Relaxed structures from a DFT study of gaseous RhMeF2; name: difluoro(methyl)rhodium

They can include metastable forms and fragments. An ion may have rearranged or come apart. Learned potentials proposed many of the starting structures.

The neutral form of RhMeF2 (1 C, 2 F, 3 H and 1 Rh atoms, triplet), relaxed in ωB97X-D3(BJ):
7
pbc="F F F"
Rh 0.729 0.489 0.864
C -0.455 -0.305 -0.538
H -0.881 0.543 -1.075
H 0.197 -0.908 -1.172
H -1.214 -0.903 -0.041
F 1.824 1.492 -0.24
F -0.199 -0.408 2.202

The cation of RhMeF2 (1 C, 2 F, 3 H and 1 Rh atoms, charge +1, quartet), relaxed in ωB97X-D3(BJ):
7
pbc="F F F"
Rh 0.728 0.456 0.904
C -0.479 -0.299 -0.593
H -0.856 0.605 -1.071
H 0.221 -0.887 -1.187
H -1.212 -0.873 -0.027
F 1.716 1.402 -0.258
F -0.118 -0.403 2.232

The anion of RhMeF2 (1 C, 2 F, 3 H and 1 Rh atoms, charge -1, doublet), relaxed in ωB97X-D3(BJ):
7
pbc="F F F"
Rh 0.398 0.8 0.889
C -0.236 -0.463 -0.511
H -0.66 0.104 -1.347
H 0.615 -1.049 -0.879
H -0.99 -1.133 -0.084
F 1.442 1.855 -0.394
F -0.569 -0.114 2.327
